Relaxed point defects in Li3Ga3N4 (I-42m)

Each is one defect in a periodic cell, named by the atoms that it adds and removes. Nearby atoms may have rearranged, and its site needn't be the most stable one. Unless it was free, the lattice is the bulk crystal's, which may come from another functional.

Li in place of one Ga atom (Ga29Li31N40, charge -1, atomic moments summing to 0.7 μB), loosely relaxed in r2SCAN:
100
Lattice="-9.1901 4.595 0 -4.595 -9.1901 0 4.595 0 9.4209" pbc="T T T"
Ga -6.887 -6.889 0.001
Li -9.188 -4.595 0
Li -6.897 -4.596 0.012
Li -9.197 -2.307 0.002
Li -4.6 -0.003 0.001
N -12.587 -3.396 1.141
N -1.194 -1.197 1.14
N -10.374 -5.773 1.163
N -5.774 -5.773 1.173
N -8.013 -3.409 1.185
N -3.408 -3.415 1.163
N -10.381 -1.184 1.162
N -5.787 -1.193 1.174
N -8.014 1.178 1.163
N -3.414 1.183 1.164
Ga -4.584 -6.903 2.341
Ga -11.496 -4.577 2.334
Ga -0.016 -2.29 2.334
Ga -6.892 0.005 2.348
Ga -2.291 -0.016 2.334
Ga -4.596 2.297 2.344
Ga -6.893 -4.6 2.357
Ga -2.301 -4.596 2.351
Ga -9.195 -2.286 2.356
Ga -4.594 -2.31 2.351
N 1.065 -1.064 3.45
N -8.087 -5.712 3.536
N -3.472 -5.729 3.532
N -10.317 -3.47 3.529
N -5.706 -3.502 3.538
N -1.123 -3.466 3.527
N -8.08 -1.094 3.536
N -3.472 -1.128 3.527
N -5.702 1.115 3.533
N -1.063 1.055 3.452
Li -4.56 -7.069 4.712
Ga -4.604 -4.656 4.708
Ga -9.24 -4.589 4.709
Li -6.917 -4.606 4.706
Li -2.299 -4.595 4.707
Ga 0.007 -4.536 4.707
Li -9.195 -2.268 4.705
Li -6.893 -2.298 4.703
Li -4.601 -2.328 4.705
Li -2.305 -2.309 4.748
Li -0.043 -2.124 4.71
Li -6.873 0.009 4.703
Ga -4.548 -0.007 4.705
Li -2.134 -0.047 4.708
Li 2.125 0.042 4.709
Li -6.911 2.322 4.71
Li -4.6 2.297 4.705
Li -2.28 2.269 4.708
Li -2.29 -6.885 4.753
Li -0.004 -0.001 4.892
N -5.719 -5.742 5.872
N -1.091 -5.673 5.879
N -8.09 -3.483 5.87
N -3.505 -3.516 5.878
N 1.121 -3.45 5.869
N -5.696 -1.111 5.869
N -3.464 1.111 5.87
N -5.729 3.482 5.871
N -3.431 -8.025 5.953
N -1.17 -1.168 5.952
Ga -6.893 0.016 7.048
Ga -4.595 2.299 7.048
Ga -4.56 -6.925 7.062
Ga -0.008 -6.888 7.061
Ga -6.895 -4.613 7.051
Ga -2.299 -4.596 7.076
Ga -4.588 -2.303 7.061
Ga -0.042 -2.269 7.059
Ga -2.273 -0.041 7.059
Ga 2.27 0.038 7.057
N -5.782 -3.419 8.236
N -7.999 -1.175 8.233
N -5.776 1.181 8.237
N -3.411 3.405 8.243
N -1.163 -7.996 8.268
N -3.407 -5.766 8.275
N -1.192 -3.428 8.275
N -3.434 -1.197 8.269
N 1.178 -1.184 8.258
N -1.191 1.181 8.266
Li -4.597 -6.89 9.41
Li 0.004 -6.88 9.414
Li -9.187 -4.594 9.415
Li -6.895 -4.597 9.405
Li -0.001 -4.595 9.417
Li 2.292 -4.592 9.41
Ga -6.89 -2.293 9.391
Ga -2.306 -2.306 9.419
Li -0.007 -2.302 9.412
Ga 2.289 -2.297 9.394
Li -4.601 -0.006 9.415
Li -2.313 -0.006 9.41
Li 2.294 0.002 9.402
Li -4.6 2.291 9.403
Ga -2.298 2.292 9.417

Ga in place of one N atom (Ga31Li30N39, charge +2), loosely relaxed in r2SCAN:
100
Lattice="-9.1901 4.595 0 -4.595 -9.1901 0 4.595 0 9.4209" pbc="T T T"
Li -4.638 -6.632 0.005
Li -9.172 -4.644 0.016
Li -9.247 -2.356 0.034
Li -9.218 -0.02 0.006
Li -4.583 -0.009 0.004
Li -2.267 0.022 0.009
Li -4.59 2.229 0.003
Li -9.167 2.295 0.023
Ga -6.866 2.273 0.023
Li -11.364 -4.586 0.102
N -5.945 -5.635 1.12
N -10.269 -5.894 1.189
N -8.047 -3.371 1.164
N -3.423 -3.37 1.159
N -10.559 -1.352 1.218
N -5.788 -1.182 1.17
N -1.136 -1.169 1.174
N -8.007 1.164 1.178
N -3.355 1.16 1.169
Ga -2.821 -7.279 1.847
Ga -2.327 -4.469 2.34
Ga -2.303 -0.059 2.348
Ga -5.115 -6.666 2.433
Ga -7.012 -4.499 2.374
Ga -9.127 -2.325 2.419
Ga -4.62 -2.273 2.352
Ga -6.869 0.013 2.355
Ga -4.506 2.222 2.377
Ga -9.149 2.293 2.364
Ga -11.276 -4.825 2.468
N -3.496 -5.794 3.429
N -5.695 -3.501 3.537
N -1.113 -3.495 3.52
N -8.052 -1.111 3.542
N -3.479 -1.127 3.539
N -5.679 1.101 3.548
N -1.14 1.1 3.546
N -8.047 -5.718 3.571
N 1.146 -1.181 3.593
N -10.165 -3.517 3.659
Li -4.534 -6.933 4.714
Li -6.866 -4.61 4.715
Ga -4.607 -4.604 4.734
Li -2.279 -4.633 4.691
Li -9.101 -2.305 4.743
Li -4.587 -2.3 4.691
Li -2.289 -2.308 4.699
Li -0.007 -2.312 4.714
Ga -9.178 -0.005 4.701
Li -6.878 -0.013 4.686
Ga -4.576 0 4.721
Li -2.291 -0.014 4.718
Ga 0.036 -0.023 4.708
Li -6.88 2.28 4.748
Li -4.615 2.293 4.727
Li -2.239 -6.937 4.766
Li -11.446 -4.599 4.757
Ga -9.125 -4.617 4.831
Li -6.855 -2.303 4.757
Li -2.302 2.283 4.775
N -3.471 -3.505 5.848
N -3.462 -8.094 5.885
N -5.682 -5.744 5.871
N -1.119 -5.704 5.855
N 1.105 -3.46 5.854
N -5.689 -1.1 5.893
N -1.113 -1.107 5.87
N -3.474 1.114 5.903
N -5.682 3.466 5.941
N -8.017 -3.484 5.954
Ga -0.05 -6.89 7.036
Ga -2.287 -4.597 7.049
Ga -4.53 -2.262 7.036
Ga -6.865 0.111 7.008
Ga -4.588 -6.924 7.065
Ga -6.868 -4.659 7.071
Ga -0.004 -2.282 7.056
Ga -2.286 0.006 7.068
Ga 2.301 -0.013 7.084
Ga -4.566 2.288 7.096
N 1.099 -5.621 8.108
N -3.431 -5.778 8.218
N -5.728 -3.457 8.205
N -1.215 -3.379 8.232
N -1.167 -7.964 8.266
N -3.431 -1.18 8.26
N 1.197 -1.178 8.253
N -5.772 1.184 8.277
N -1.18 1.168 8.25
N -3.362 3.429 8.307
Ga -6.94 -2.229 8.894
Li -9.192 -4.567 9.346
Ga -2.337 -6.877 9.374
Li -2.394 -4.55 9.387
Li 2.19 -4.578 9.407
Li -0.072 -4.479 9.414
Ga -2.311 -2.275 9.415
Ga 2.317 -2.27 9.416
Li -0.001 -2.247 9.41
Li -2.313 -0.001 9.419

Ga in place of one N atom (Ga31Li30N39, charge +4), loosely relaxed in r2SCAN:
100
Lattice="-9.1901 4.595 0 -4.595 -9.1901 0 4.595 0 9.4209" pbc="T T T"
Li -4.594 -6.788 0.044
Li -11.398 -4.606 0.049
Li -2.304 0.011 0.004
N -10.303 -5.882 1.122
N -5.871 -5.712 1.126
N -8.008 -3.398 1.13
N -3.434 -3.363 1.141
N -5.797 -1.184 1.15
N -10.509 -1.302 1.209
N -1.155 -1.181 1.155
N -8.012 1.173 1.158
N -3.363 1.158 1.153
Ga -2.545 -7.139 2.236
Ga -6.966 -4.513 2.349
Ga -2.333 -4.372 2.337
Ga -8.999 -2.254 2.317
Ga -4.64 -2.266 2.335
Ga -2.32 -0.079 2.337
Ga -6.858 0.03 2.325
Ga -9.194 2.27 2.328
Ga -4.478 2.19 2.356
Ga -5.097 -6.7 2.495
Ga -11.242 -5.124 2.522
N -3.491 -5.78 3.437
N -10.379 -3.484 3.434
N -8.109 -5.678 3.527
N -5.697 -3.517 3.52
N -1.112 -3.483 3.526
N -8.057 -1.106 3.524
N -3.501 -1.128 3.524
N -5.696 1.122 3.521
N 1.101 -1.158 3.556
N -1.167 1.09 3.557
Li -6.9 -4.604 4.684
Li -2.287 -4.611 4.692
Li -9.183 -2.296 4.683
Li -6.881 -2.305 4.727
Li -4.599 -2.297 4.668
Li -2.304 -2.302 4.702
Li -0.023 -2.315 4.704
Ga -9.186 -0.009 4.706
Li -6.89 -0.017 4.675
Ga -4.6 -0.004 4.707
Li -2.328 -0.024 4.706
Ga -0.015 -0.011 4.734
Li -4.64 2.287 4.704
Li -4.577 -6.924 4.752
Ga -9.185 -4.627 4.782
Ga -4.628 -4.585 4.76
Li 2.258 0.023 4.761
Li -6.907 2.266 4.773
Li -2.339 2.286 4.778
Li -2.302 -6.903 4.898
N -3.473 -3.504 5.845
N -3.493 -8.091 5.89
N -5.712 -5.737 5.86
N -1.115 -5.713 5.855
N -8.089 -3.478 5.869
N 1.101 -3.489 5.86
N -5.712 -1.117 5.872
N -1.126 -1.122 5.86
N -3.502 1.11 5.882
N -5.732 3.481 5.888
Ga -0.044 -6.9 7.038
Ga -6.91 -4.65 7.035
Ga -2.293 -4.599 7.047
Ga -4.541 -2.268 7.005
Ga -0.007 -2.297 7.047
Ga -2.303 -0.003 7.049
Ga -6.875 0.058 7.011
Ga -4.611 -6.912 7.071
Ga 2.278 -0.014 7.081
Ga -4.597 2.273 7.063
N -3.421 -5.791 8.215
N 1.123 -5.732 8.195
N -5.74 -3.478 8.185
N -1.191 -3.411 8.22
N -3.43 -1.2 8.235
N 1.183 -1.182 8.234
N -1.191 1.158 8.228
N -1.16 -7.991 8.259
N -5.791 1.171 8.25
N -3.394 3.42 8.257
Ga -6.822 -2.227 9.017
Li -4.66 4.519 9.264
Ga -2.322 -6.894 9.356
Li -4.567 -4.657 9.395
Li -2.342 -4.581 9.382
Li 2.192 -4.563 9.401
Li -0.05 -4.538 9.404
Li -4.572 -2.397 9.383
Ga -2.277 -2.288 9.366
Li 0.004 -2.267 9.398
Ga 2.304 -2.272 9.381
Li -4.616 -0.026 9.39
Li -2.319 -0.018 9.401
Li -0.004 -0.022 9.398
Li 0 2.211 9.406
Li -4.593 2.259 9.416
Ga -2.304 2.252 9.367

Ga in place of one N atom (Ga31Li30N39, charge -2), loosely relaxed in r2SCAN:
100
Lattice="-9.1901 4.595 0 -4.595 -9.1901 0 4.595 0 9.4209" pbc="T T T"
Li -9.153 -4.596 0.028
Li -4.646 -4.537 0.015
Ga -6.921 -2.288 0.023
Ga -2.267 -2.283 0.013
Li -9.248 -2.22 0
Li -6.844 -0.016 0.019
Li -4.455 -0.049 0.033
Li -9.193 0.129 0.043
Ga -6.873 2.241 0.008
Li -4.586 2.21 0.004
Li -8.963 3.33 0.213
Li -1.322 0.234 0.252
Ga -3.758 -8.353 1.116
N -10.237 -5.914 1.176
N -5.94 -5.65 1.162
N -8.065 -3.361 1.181
N -3.458 -3.435 1.163
N -10.388 -1.152 1.163
N -5.773 -1.201 1.188
N -3.348 1.143 1.188
N -7.956 1.175 1.204
N -1.303 -1.342 1.327
Ga -2.345 -4.622 2.336
Ga -4.797 -6.774 2.375
Ga -11.367 -4.775 2.402
Ga -6.99 -4.532 2.364
Ga -9.271 -2.287 2.353
Ga -4.603 -2.335 2.359
Ga -2.336 -0.063 2.39
Ga -6.875 -0.011 2.374
Ga -9.187 2.22 2.371
Ga -4.516 2.228 2.377
N -1.132 -3.523 3.543
N -8.08 -5.724 3.594
N -3.53 -5.653 3.574
N -10.246 -3.524 3.616
N -5.756 -3.474 3.565
N -3.532 -1.153 3.566
N -8.082 -1.128 3.554
N -5.689 1.098 3.578
N 1.127 -1.249 3.664
N -1.257 1.088 3.655
Li -4.609 -6.914 4.691
Li -2.328 -6.909 4.664
Li -6.89 -4.644 4.715
Ga -4.596 -4.574 4.716
Li -2.309 -4.584 4.699
Ga -0.014 -4.601 4.686
Li -9.192 -2.316 4.718
Li -4.645 -2.301 4.718
Li -2.312 -2.319 4.683
Li -0.031 -2.328 4.74
Li -6.911 -0.012 4.723
Ga -4.607 -0.027 4.731
Ga -0.032 -0.034 4.66
Ga -9.18 -4.613 4.774
Li -6.914 -2.313 4.76
Li -2.336 -0.057 4.755
Li 2.28 -0.008 4.757
Li -6.889 2.277 4.827
Li -4.608 2.284 4.773
Li -2.323 2.261 4.807
N -1.148 -5.681 5.847
N -3.535 -8.096 5.859
N -5.674 -5.712 5.863
N -3.48 -3.457 5.873
N 1.087 -3.504 5.878
N -1.131 -1.154 5.888
N -5.723 -1.116 5.896
N -3.493 1.045 5.914
N -8.074 -3.501 5.979
N -5.663 3.497 6.018
Ga -0.026 -6.739 7.049
Ga -4.604 -6.913 7.056
Ga -6.714 -4.581 7.063
Ga -2.343 -4.589 7.057
Ga -4.542 -2.253 7.067
Ga -0.026 -2.335 7.066
Ga -6.905 0.027 7.063
Ga -2.253 -0.031 7.082
Ga 2.131 0.006 7.137
Ga -4.553 2.131 7.167
Li -9.13 -4.549 7.46
N -1.294 -7.893 8.091
N -3.255 3.301 8.101
N -3.454 -5.78 8.23
N -5.659 -3.389 8.194
N 1.147 -1.254 8.239
N -8.036 -1.085 8.185
N -1.24 -3.412 8.25
N -3.395 -1.15 8.271
N -1.137 1.129 8.255
N -5.813 1.155 8.256
Ga -6.961 -2.355 9.333
Ga -2.345 -6.89 9.41
Li -0.072 -6.678 9.38
Li -6.679 -4.667 9.394
Li -2.374 -4.571 9.408
Li 2.267 -4.622 9.413
Li -0.003 -2.305 9.419

Ga in place of one N atom (Ga31Li30N39, charge +3, atomic moments summing to 0.7 μB), loosely relaxed in r2SCAN:
100
Lattice="-9.1901 4.595 0 -4.595 -9.1901 0 4.595 0 9.4209" pbc="T T T"
Li -11.397 -4.602 0.05
N -10.308 -5.885 1.146
N -5.884 -5.701 1.116
N -8.022 -3.394 1.135
N -3.428 -3.376 1.139
N -10.527 -1.332 1.238
N -5.797 -1.189 1.152
N -1.15 -1.177 1.155
N -8.014 1.167 1.161
N -3.369 1.16 1.154
Ga -2.563 -7.208 2.221
Ga -2.324 -4.419 2.322
Ga -4.63 -2.275 2.334
Ga -2.323 -0.075 2.332
Ga -6.857 0.026 2.333
Ga -9.194 2.264 2.337
Ga -6.98 -4.513 2.351
Ga -9.02 -2.276 2.357
Ga -4.504 2.213 2.358
Ga -5.11 -6.693 2.481
Ga -11.342 -5.014 2.462
N -3.5 -5.803 3.417
N -8.085 -5.692 3.533
N -10.277 -3.466 3.532
N -5.692 -3.52 3.52
N -1.121 -3.496 3.52
N -8.044 -1.101 3.531
N -3.495 -1.13 3.522
N -5.689 1.115 3.526
N -1.159 1.086 3.545
N 1.102 -1.198 3.583
Li -4.564 -6.937 4.738
Li -6.893 -4.611 4.693
Li -2.285 -4.622 4.682
Li -9.142 -2.29 4.708
Li -6.866 -2.305 4.732
Li -4.592 -2.3 4.675
Li -2.305 -2.308 4.695
Li -0.032 -2.322 4.709
Ga -9.181 -0.005 4.702
Li -6.884 -0.009 4.679
Ga -4.594 -0.004 4.706
Li -2.319 -0.024 4.705
Ga -0.003 -0.027 4.723
Li 2.287 0.003 4.746
Li -4.63 2.293 4.706
Ga -9.173 -4.609 4.774
Ga -4.622 -4.596 4.753
Li -6.899 2.269 4.757
Li -2.33 2.283 4.769
Li -2.27 -6.922 4.886
N -3.471 -3.509 5.838
N -3.487 -8.101 5.881
N -5.703 -5.746 5.857
N -1.115 -5.705 5.853
N -8.063 -3.483 5.889
N 1.102 -3.475 5.852
N -5.703 -1.113 5.869
N -1.13 -1.122 5.862
N -3.492 1.11 5.88
N -5.711 3.479 5.895
Ga -0.032 -6.889 7.032
Ga -6.894 -4.643 7.045
Ga -2.292 -4.596 7.042
Ga -4.559 -2.276 7.021
Ga -0.005 -2.296 7.047
Ga -6.877 0.062 7.01
Ga -4.608 -6.921 7.065
Ga -2.308 -0.006 7.051
Ga 2.288 -0.018 7.073
Ga -4.588 2.278 7.066
N 1.125 -5.678 8.142
N -1.175 -7.98 8.244
N -3.43 -5.787 8.212
N -5.735 -3.459 8.179
N -1.205 -3.4 8.221
N -3.439 -1.193 8.24
N 1.188 -1.186 8.236
N -1.189 1.157 8.231
N -5.78 1.174 8.252
N -3.384 3.415 8.261
Ga -6.966 -2.314 9.026
Li -9.215 -4.61 9.278
Ga -2.337 -6.896 9.353
Li -0.038 -6.724 9.415
Li -4.579 -4.643 9.395
Li -2.356 -4.576 9.381
Li 2.215 -4.605 9.39
Li -0.044 -4.519 9.384
Li -4.645 -2.364 9.409
Ga -2.303 -2.286 9.374
Li -0.003 -2.266 9.398
Ga 2.308 -2.284 9.385
Li -4.618 -0.023 9.4
Li -2.321 -0.017 9.404
Li 0 -0.021 9.402
Li 2.307 0.007 9.418
Li -0.008 2.222 9.41
Li -4.587 2.281 9.418
Ga -2.299 2.254 9.383

Ga in place of one N atom (Ga31Li30N39, charge +1, atomic moments summing to 0.7 μB), loosely relaxed in r2SCAN:
100
Lattice="-9.1901 4.595 0 -4.595 -9.1901 0 4.595 0 9.4209" pbc="T T T"
Ga -6.909 -6.874 0
Li -4.628 -6.628 0.013
Li -9.135 -4.651 0.006
Li -2.392 -4.661 0.022
Li -11.275 -4.632 0.039
Li -4.659 -4.482 0.002
Li -9.296 -2.36 0.034
Ga -6.923 -2.276 0.01
Li -4.603 -2.255 0.001
Ga -2.282 -2.298 0.022
Li -9.226 -0.026 0.033
Li -6.902 -0.008 0.002
Li -4.573 -0.021 0.015
Li -2.246 0.008 0.015
Li -9.164 2.303 0.025
Ga -6.858 2.254 0.023
N -10.238 -5.931 1.176
N -5.931 -5.634 1.159
N -8.063 -3.371 1.171
N -3.427 -3.388 1.176
N -10.603 -1.38 1.246
N -5.79 -1.182 1.177
N -1.13 -1.173 1.176
N -3.346 1.143 1.174
N -8.005 1.162 1.182
Ga -12.066 -2.869 1.575
Ga -4.916 -6.658 2.427
Ga -11.255 -4.856 2.435
Ga -6.996 -4.507 2.378
Ga -2.366 -4.537 2.388
Ga -9.186 -2.321 2.406
Ga -4.62 -2.281 2.365
Ga -6.879 0.002 2.362
Ga -2.267 -0.034 2.364
Ga -4.49 2.207 2.378
Ga -9.159 2.288 2.369
N -1.115 -3.484 3.522
N -8.074 -1.112 3.543
N -3.476 -1.113 3.54
N -5.685 1.102 3.549
N -8.064 -5.714 3.575
N -3.529 -5.643 3.588
N -10.207 -3.524 3.641
N -5.727 -3.461 3.56
N 1.148 -1.169 3.58
N -1.147 1.127 3.567
Li -2.274 -9.175 4.745
Li -4.549 -6.889 4.725
Li -2.277 -6.891 4.716
Li -6.875 -4.606 4.704
Li -2.299 -4.574 4.722
Li -9.133 -2.303 4.73
Li -4.595 -2.277 4.695
Li -2.286 -2.285 4.694
Li -0.003 -2.294 4.718
Ga -9.191 0.006 4.698
Li -6.887 -0.009 4.694
Ga -4.579 0.007 4.721
Li -2.292 0.007 4.725
Ga 0.025 0.005 4.688
Li -6.885 2.289 4.744
Li -4.617 2.299 4.73
Ga -9.148 -4.615 4.814
Ga -4.609 -4.558 4.773
Li -6.875 -2.293 4.764
Li -2.299 2.291 4.757
N -3.463 -8.085 5.886
N -5.694 -5.736 5.882
N -1.131 -5.691 5.856
N -8.044 -3.484 5.949
N -3.452 -3.451 5.874
N 1.102 -3.45 5.857
N -5.692 -1.085 5.898
N -1.105 -1.096 5.873
N -3.478 1.118 5.907
N -5.691 3.467 5.943
Ga -0.089 -6.884 7.029
Ga -6.874 -4.685 7.046
Ga -4.496 -2.245 7.03
Ga -6.87 0.123 7.017
Ga -4.58 -6.915 7.067
Ga -2.294 -4.582 7.062
Ga -0.005 -2.275 7.062
Ga -2.28 0.009 7.071
Ga 2.292 -0.01 7.087
Ga -4.572 2.283 7.101
N 1.096 -5.622 8.089
N -5.655 -3.481 8.116
N -3.409 -5.788 8.23
N -1.214 -3.372 8.246
N -1.169 -7.965 8.275
N -3.429 -1.163 8.274
N 1.202 -1.189 8.266
N -5.772 1.177 8.289
N -1.167 1.159 8.251
N -3.353 3.405 8.297
Ga -6.971 -2.341 8.725
Li -9.142 -4.555 9.345
Li -2.368 -4.554 9.407
Li 0.027 2.207 9.419

Ga in place of one N atom (Ga31Li30N39, charge -1, atomic moments summing to 0.6 μB), loosely relaxed in r2SCAN:
100
Lattice="-9.1901 4.595 0 -4.595 -9.1901 0 4.595 0 9.4209" pbc="T T T"
Li -9.141 -4.602 0.021
Li -4.64 -4.516 0.016
Ga -6.915 -2.286 0.022
Li -4.589 -2.29 0.002
Ga -2.252 -2.266 0.026
Li -6.849 -0.019 0.022
Li -4.459 -0.044 0.036
Li -9.194 0.116 0.04
Ga -6.865 2.235 0.003
Li -4.582 2.202 0.006
Li -8.961 3.28 0.221
Li -1.414 0.232 0.256
N -10.432 -1.194 1.148
Ga -3.696 -8.29 1.188
N -10.232 -5.924 1.176
N -5.941 -5.641 1.161
N -8.068 -3.362 1.173
N -3.437 -3.411 1.169
N -5.771 -1.197 1.188
N -3.328 1.143 1.186
N -7.962 1.178 1.202
N -1.253 -1.293 1.341
Ga -2.359 -4.633 2.331
Ga -9.278 -2.298 2.341
Ga -4.889 -6.772 2.401
Ga -11.362 -4.871 2.424
Ga -6.997 -4.515 2.362
Ga -4.607 -2.326 2.363
Ga -2.345 -0.063 2.414
Ga -6.874 -0.015 2.374
Ga -9.189 2.195 2.388
Ga -4.504 2.215 2.381
N -3.553 -5.683 3.548
N -1.143 -3.537 3.536
N -8.095 -1.134 3.543
N -8.076 -5.725 3.586
N -10.275 -3.547 3.586
N -5.755 -3.473 3.56
N -3.53 -1.148 3.572
N -5.688 1.099 3.577
N 1.126 -1.261 3.673
N -1.258 1.091 3.669
Li -4.608 -6.921 4.706
Li -2.336 -6.92 4.655
Li -6.892 -4.641 4.707
Ga -4.601 -4.579 4.706
Li -2.316 -4.602 4.691
Li -9.207 -2.325 4.701
Li -4.648 -2.3 4.715
Li -2.315 -2.324 4.683
Li -0.039 -2.336 4.747
Ga -9.207 -0.013 4.685
Li -6.913 -0.018 4.719
Ga -4.608 -0.021 4.739
Ga -0.029 -0.039 4.68
Ga -9.183 -4.617 4.756
Li -6.918 -2.31 4.754
Li -2.336 -0.055 4.769
Li 2.279 -0.013 4.771
Li -6.889 2.271 4.84
Li -4.61 2.285 4.777
Li -2.326 2.266 4.818
N -1.154 -5.69 5.839
N -3.523 -8.098 5.873
N -5.676 -5.715 5.862
N -3.48 -3.464 5.861
N 1.084 -3.508 5.879
N -1.128 -1.154 5.892
N -5.72 -1.111 5.899
N -3.491 1.056 5.927
N -8.08 -3.498 5.964
N -5.658 3.504 6.023
Ga -0.02 -6.731 7.036
Ga -6.71 -4.576 7.049
Ga -2.337 -4.583 7.047
Ga -4.604 -6.91 7.058
Ga -4.53 -2.251 7.057
Ga -0.02 -2.333 7.071
Ga -6.893 0.045 7.059
Ga -2.253 -0.034 7.088
Ga 2.144 0.008 7.148
Ga -4.549 2.141 7.173
Li -9.135 -4.551 7.415
N -1.243 -7.89 8.13
N -3.255 3.351 8.138
N -3.448 -5.78 8.225
N 1.155 -5.667 8.175
N -5.653 -3.393 8.18
N -1.235 -3.409 8.25
N -3.394 -1.153 8.27
N 1.161 -1.243 8.25
N -1.142 1.135 8.254
N -5.801 1.169 8.269
Ga -6.958 -2.348 9.241
Ga -2.346 -6.873 9.402
Li -0.075 -6.649 9.378
Li -6.653 -4.669 9.389
Li -2.369 -4.563 9.402
Li 2.267 -4.609 9.409
Li -4.647 -2.228 9.413

Ga in place of one Li atom (Ga31Li29N40, charge +2), relaxed in r2SCAN:
100
Lattice="-9.1901 4.595 0 -4.595 -9.1901 0 4.595 0 9.4209" pbc="T T T"
Li -9.203 -0.073 -0.001
Li -2.497 0.002 0
Li -9.196 2.098 0
Ga -6.892 -6.884 0.054
Ga -6.891 2.286 0.056
N -12.634 -3.448 1.103
N -1.149 -1.149 1.107
N -10.358 -5.781 1.175
N -5.77 -5.758 1.179
N -8.003 -3.414 1.163
N -3.377 -3.374 1.161
N -10.409 -1.223 1.158
N -5.781 -1.184 1.165
N -8.012 1.161 1.181
N -3.423 1.187 1.179
Ga -2.298 -4.596 2.344
Ga -9.192 -2.306 2.342
Ga -4.592 -2.291 2.349
Ga -4.633 -6.857 2.38
Ga -11.456 -4.635 2.372
Ga -6.901 -4.569 2.357
Ga -6.88 -0.029 2.36
Ga -2.328 0.038 2.382
Ga -9.151 2.259 2.378
Ga -4.595 2.298 2.368
N -8.077 -5.705 3.537
N -3.482 -5.718 3.527
N -10.313 -3.493 3.525
N -5.699 -3.481 3.532
N -1.11 -3.483 3.522
N -8.085 -1.123 3.53
N -3.47 -1.105 3.529
N 1.11 -1.111 3.526
N -5.708 1.111 3.534
N -1.108 1.113 3.531
Li -2.301 -9.182 4.707
Li -4.594 -6.893 4.728
Li -2.297 -6.896 4.706
Ga -9.191 -4.599 4.706
Li -6.892 -4.601 4.694
Ga -4.593 -4.592 4.706
Li -2.295 -4.6 4.703
Li -9.201 -2.304 4.686
Li -6.888 -2.299 4.699
Li -4.594 -2.296 4.699
Li -2.296 -2.298 4.702
Li -0.012 -2.298 4.719
Ga -9.185 -0.005 4.703
Li -6.894 -0.003 4.7
Ga -4.597 0.003 4.707
Li -2.301 0 4.727
Ga -0.003 -0.002 4.711
Li -6.895 2.291 4.707
Li -4.597 2.299 4.703
Li -2.299 2.301 4.717
N -3.479 -8.08 5.891
N -5.71 -5.707 5.892
N -1.109 -5.721 5.882
N -8.081 -3.487 5.885
N -3.472 -3.491 5.874
N 1.109 -3.481 5.876
N -5.702 -1.114 5.875
N -1.116 -1.105 5.881
N -3.487 1.126 5.89
N -5.709 3.486 5.891
Ga -6.857 -4.557 7.034
Ga -9.152 -2.264 7.033
Ga -4.566 -2.288 7.047
Ga -6.89 0 7.041
Ga 2.262 -0.038 7.042
Ga -4.631 2.266 7.04
Ga -4.594 -6.891 7.074
Ga -2.29 -4.597 7.061
Ga -0.025 -2.312 7.056
Ga -2.303 0.003 7.069
N -5.756 -3.419 8.23
N -1.183 -3.41 8.248
N -8.002 -1.171 8.233
N -3.41 -1.19 8.246
N 1.164 -1.18 8.236
N -5.781 1.169 8.237
N -1.147 -8.042 8.309
N -3.37 -5.815 8.252
N -1.221 1.218 8.257
N -3.447 3.444 8.31
Li 0.005 -6.697 9.417
Li -6.7 -4.6 9.414
Li -4.524 -4.611 9.41
Li -2.269 -4.589 9.414
Li 2.292 -4.595 9.416
Li 0.014 -4.527 9.419
Ga -6.881 -2.297 9.355
Li -4.588 -2.333 9.412
Ga -2.297 -2.299 9.416
Li -0.009 -2.267 9.418
Ga 2.288 -2.301 9.361
Li -2.334 -0.009 9.419
Li -0.069 0.012 9.415
Li 0 2.296 9.419
Ga -4.596 4.594 9.418
